Relaxed structures from a DFT study of gaseous MnCp(OH); name: (cyclopentadienyl)(hydroxo)manganese

They can include metastable forms and fragments. An ion may have rearranged or come apart. Learned potentials proposed many of the starting structures.

The neutral form of MnCp(OH) (5 C, 6 H, 1 Mn and 1 O atoms, sextet), relaxed in ωB97X-D3(BJ):
13
pbc="F F F"
Mn -0.577 0.849 -0.682
C 1.364 -0.4 -0.197
C 0.984 0.292 0.989
C -0.281 -0.212 1.406
C -0.684 -1.211 0.476
C 0.333 -1.329 -0.513
H 2.292 -0.259 -0.752
H 1.572 1.053 1.504
H -0.836 0.101 2.292
H -1.603 -1.797 0.523
H 0.33 -2.02 -1.357
O -1.549 2.009 -1.741
H -1.347 2.923 -1.949

The cation of MnCp(OH) (5 C, 6 H, 1 Mn and 1 O atoms, charge +1, quintet), relaxed in ωB97X-D3(BJ):
13
pbc="F F F"
Mn 0.249 -1.115 -0.375
C 0.125 1.081 -1.087
C -1.041 0.753 -0.405
C -0.66 0.363 0.951
C 0.748 0.544 1.093
C 1.245 0.917 -0.171
H 0.202 1.393 -2.131
H -2.058 0.75 -0.801
H -1.353 0.048 1.735
H 1.332 0.365 1.997
H 2.294 1.097 -0.421
O -0.429 -2.717 -0.465
H -0.654 -3.48 0.078

The anion of MnCp(OH) (5 C, 6 H, 1 Mn and 1 O atoms, charge -1, quintet), relaxed in ωB97X-D3(BJ):
13
pbc="F F F"
Mn -0.449 -1.341 -0.165
C 0.918 0.795 -0.827
C -0.484 0.955 -1.004
C -1.092 0.934 0.286
C -0.061 0.762 1.253
C 1.176 0.676 0.562
H 1.662 0.741 -1.625
H -1.001 1.086 -1.955
H -2.156 1.057 0.496
H -0.2 0.692 2.334
H 2.152 0.501 1.02
O 0.126 -3.132 -0.062
H -0.592 -3.726 -0.313
